Relaxed crystal structures

LaMoGe3 (P63/mmc), relaxed in r2SCAN:
{"group": "P6_3/mmc", "cell": {"a": 6.291, "c": 5.796}, "sites": [["La", "2c", "1/3", "2/3", 0.25], ["Mo", "2a", 0, 0, 0], ["Ge", "6h", 0.8017, 0.6034, 0.25]]}

PrNiGe3 (Cmmm), relaxed in r2SCAN:
{"group": "Cmmm", "cell": {"a": 4.147, "b": 21.775, "c": 4.191}, "sites": [["Pr", "4i", 0, 0.1682, 0], ["Ni", "4j", 0, 0.3923, 0.5], ["Ge", "4i", 0, 0.4435, 0], ["Ge", "4j", 0, 0.0566, 0.5], ["Ge", "4j", 0, 0.2843, 0.5]]}

NdVGe3 (P63/mmc), relaxed in PBEsol:
{"group": "P6_3/mmc", "cell": {"a": 6.189, "c": 5.533}, "sites": [["Nd", "2c", "1/3", "2/3", 0.25], ["V", "2a", 0, 0, 0], ["Ge", "6h", 0.8054, 0.6108, 0.25]]}

PrCrGe3 (P63/mmc), relaxed in r2SCAN:
{"group": "P6_3/mmc", "cell": {"a": 6.173, "c": 5.906}, "sites": [["Pr", "2c", "1/3", "2/3", 0.25], ["Cr", "2a", 0, 0, 0], ["Ge", "6h", 0.8045, 0.609, 0.25]]}

LaTiGe3 (P63/mmc), relaxed in r2SCAN:
{"group": "P6_3/mmc", "cell": {"a": 6.298, "c": 5.945}, "sites": [["La", "2c", "1/3", "2/3", 0.25], ["Ti", "2a", 0, 0, 0], ["Ge", "6h", 0.8024, 0.6048, 0.25]]}

TmNiGe3 (Cmmm), relaxed in r2SCAN:
{"group": "Cmmm", "cell": {"a": 4.047, "b": 21.379, "c": 4.031}, "sites": [["Tm", "4i", 0, 0.1683, 0], ["Ni", "4j", 0, 0.3889, 0.5], ["Ge", "4i", 0, 0.4426, 0], ["Ge", "4j", 0, 0.0577, 0.5], ["Ge", "4j", 0, 0.2832, 0.5]]}
